Relaxed surfaces of Co5Ni2Pt5 (P-1)

Miller indices refer to the conventional cell with roughly a = 4.5 Å, b = 5.3 Å, c = 6.4 Å, alpha = 90.0°, beta = 88.6°, gamma = 90.0°. A slab's termination, or an adsorbate's site, needn't be the most stable one. Unless it was free, the lattice is the bulk crystal's, which may come from another functional.

A (001) slab (10 Co, 4 Ni and 10 Pt atoms, net moment 27.9 μB), relaxed in r2SCAN:
24
Lattice="4.463 0 0 -0.0144 5.3808 0 0 0 25.0102" pbc="T T F"
Pt 1.087 0 7.136
Pt 1.031 2.712 7.146
Ni 3.31 4.096 7.235
Co 3.322 1.306 7.282
Co 2.61 0.019 9.289
Co 0.396 1.293 9.256
Pt 2.636 2.71 9.281
Co 0.427 4.119 9.291
Ni 1.922 1.341 11.348
Co 1.909 4.097 11.314
Pt 4.132 0.027 11.427
Pt 4.151 2.713 11.453
Pt 1.443 0.033 13.583
Pt 1.41 2.728 13.557
Co 3.651 1.344 13.696
Ni 3.639 4.1 13.662
Co 2.965 0.041 15.721
Co 0.671 1.322 15.72
Pt 2.925 2.731 15.729
Co 0.702 4.148 15.754
Co 2.239 4.135 17.728
Ni 2.251 1.344 17.775
Pt 0.025 0.06 17.875
Pt 0.067 2.728 17.864

A (-121) slab (25 Co, 10 Ni and 25 Pt atoms, net moment 70.4 μB), relaxed in r2SCAN:
60
Lattice="8.0673 0 0 2.7143 8.9283 0 0 0 22.9484" pbc="T T F"
Pt 6.712 4.339 7.112
Co 2.717 2.139 7.227
Ni 8.002 2.128 7.226
Pt 1.386 4.288 7.21
Co 5.419 6.575 7.203
Ni 8.135 6.598 7.236
Pt 4.047 8.738 7.177
Pt 6.774 8.775 7.178
Pt 9.443 8.813 7.152
Co 5.463 2.147 7.305
Co 4.059 4.242 7.315
Co 2.657 6.556 7.267
Pt 4.091 1.433 9.345
Co 6.736 1.436 9.305
Pt 1.3 1.482 9.308
Co 7.94 3.605 9.255
Ni 2.774 3.681 9.299
Co 5.43 3.666 9.276
Pt 4.067 5.945 9.323
Pt 6.739 5.915 9.347
Co 2.665 8.203 9.348
Ni 5.349 8.173 9.336
Co 8.191 8.178 9.292
Pt 9.437 5.86 9.397
Ni 5.47 0.782 11.396
Co 8.111 0.766 11.427
Pt 1.337 3.093 11.443
Pt 6.687 7.545 11.442
Co 2.544 0.76 11.453
Pt 4.051 2.984 11.505
Pt 6.728 3.038 11.474
Co 2.845 5.317 11.496
Co 5.345 5.311 11.521
Co 4.051 7.503 11.474
Pt 9.483 7.46 11.507
Ni 7.986 5.295 11.553
Pt 1.321 0.132 13.625
Pt 4.018 0.217 13.551
Pt 6.717 0.161 13.601
Ni 2.614 2.396 13.649
Pt 4.088 4.595 13.64
Co 6.72 4.641 13.644
Pt 9.364 4.644 13.603
Ni 2.753 6.832 13.612
Co 5.437 6.803 13.601
Co 8.026 2.411 13.672
Co 5.516 2.472 13.694
Co 7.979 6.827 13.657
Co 1.329 1.835 15.634
Co 7.992 3.93 15.643
Pt 4.002 1.789 15.738
Co 2.671 3.938 15.722
Ni 5.454 3.949 15.723
Co 2.684 8.431 15.745
Co 5.446 8.449 15.682
Ni 8.035 8.407 15.713
Pt 6.744 1.738 15.836
Pt 6.727 6.192 15.797
Pt 9.396 6.231 15.77
Pt 4.056 6.268 15.771

A (12-1) slab (25 Co, 10 Ni and 25 Pt atoms, net moment 70.5 μB), relaxed in r2SCAN:
60
Lattice="8.0673 0 0 -2.7237 8.9627 0 0 0 22.9183" pbc="T T F"
Pt -1.366 5.884 7.13
Pt 3.968 1.413 7.158
Pt 6.751 1.434 7.18
Ni 0.089 3.564 7.224
Co 5.305 3.614 7.186
Pt 1.324 5.913 7.213
Pt 4.018 5.879 7.197
Ni -0.098 8.106 7.217
Co 2.655 8.102 7.202
Co 1.325 1.401 7.279
Co 2.639 3.59 7.298
Co 5.4 8.104 7.264
Co 0.109 2.038 9.241
Co 2.636 2.059 9.257
Ni 5.29 2.057 9.259
Pt 6.659 4.229 9.274
Co 4.013 4.268 9.292
Co -0.149 6.512 9.334
Ni 2.73 6.487 9.325
Co 5.39 6.477 9.338
Pt 1.297 8.747 9.332
Pt 1.361 4.308 9.374
Pt -1.361 8.756 9.373
Pt 4.022 8.777 9.353
Co 5.302 4.94 11.349
Pt 6.685 2.626 11.403
Ni -0.121 4.918 11.431
Co 2.788 4.906 11.394
Pt 1.259 7.089 11.425
Ni 0.08 0.407 11.487
Co 5.239 0.419 11.524
Pt 1.342 2.699 11.515
Pt 4.014 2.663 11.459
Co -1.382 7.144 11.459
Pt 4.045 7.199 11.493
Co 2.726 0.385 11.57
Pt 6.666 1.017 13.544
Pt -1.402 5.532 13.545
Pt 1.368 1.097 13.644
Co 4.014 1.057 13.626
Pt 1.281 5.511 13.565
Pt 4.006 5.541 13.586
Co -0.086 7.811 13.58
Ni 2.574 7.801 13.593
Co 5.452 7.776 13.584
Co -0.149 3.287 13.677
Ni 2.737 3.269 13.66
Co 5.391 3.267 13.661
Co 5.388 1.735 15.62
Co 6.702 3.925 15.64
Co 2.722 1.712 15.732
Ni -0.129 1.761 15.694
Pt 1.276 3.891 15.739
Co -0.096 6.184 15.654
Co 2.649 6.185 15.716
Ni 5.402 6.182 15.701
Pt 1.285 8.409 15.721
Pt 3.98 8.375 15.705
Pt 4.059 3.912 15.76
Pt -1.398 8.404 15.788

A (201) slab (25 Co, 10 Ni and 25 Pt atoms, net moment 70.4 μB), relaxed in r2SCAN:
60
Lattice="5.3808 0 0 0.05 13.4428 0 0 0 22.9665" pbc="T T F"
Pt 5.407 8.395 7.134
Ni 1.337 1.664 7.215
Co 4.045 1.674 7.216
Pt 0.018 3.887 7.228
Pt 2.69 3.877 7.235
Pt 2.726 8.373 7.163
Pt 2.752 12.864 7.168
Co 1.319 6.16 7.27
Co 4.149 6.176 7.313
Co 1.381 10.703 7.305
Ni 4.096 10.681 7.259
Co 5.42 12.811 7.335
Ni 1.324 7.706 9.245
Co 4.125 7.671 9.24
Pt 2.671 1.035 9.337
Pt 5.368 1.037 9.304
Co 5.388 5.489 9.329
Co 1.343 12.231 9.301
Co 4.101 12.238 9.318
Ni 4.077 3.322 9.371
Co 1.29 3.365 9.388
Pt 2.706 5.512 9.36
Pt 2.732 9.957 9.382
Pt 5.409 9.996 9.416
Ni 1.298 0.331 11.427
Co 4.06 0.303 11.431
Pt 2.698 7.136 11.448
Pt 5.395 7.118 11.407
Pt 2.697 2.6 11.519
Co 1.28 4.846 11.459
Co 4.114 4.89 11.507
Co 1.335 9.434 11.536
Ni 4.097 9.405 11.54
Pt 2.722 11.59 11.483
Co 5.413 11.59 11.483
Pt 5.381 2.618 11.559
Pt 2.688 4.224 13.607
Co 5.387 4.247 13.638
Ni 1.318 6.414 13.596
Co 4.105 6.371 13.578
Pt 2.724 8.701 13.629
Co 1.344 10.941 13.648
Pt 2.713 13.222 13.585
Pt 5.417 13.183 13.551
Ni 4.07 2.03 13.721
Co 1.27 2.065 13.727
Pt 5.407 8.7 13.662
Co 4.102 10.948 13.666
Co 5.406 10.368 15.632
Co 1.246 3.56 15.654
Co 4.076 3.576 15.697
Pt 5.377 5.849 15.738
Pt 2.705 5.859 15.732
Ni 1.349 12.498 15.707
Co 4.064 12.476 15.662
Pt 5.369 1.341 15.833
Pt 2.669 1.364 15.803
Co 1.349 8.062 15.75
Ni 4.058 8.072 15.752
Pt 2.693 10.316 15.798
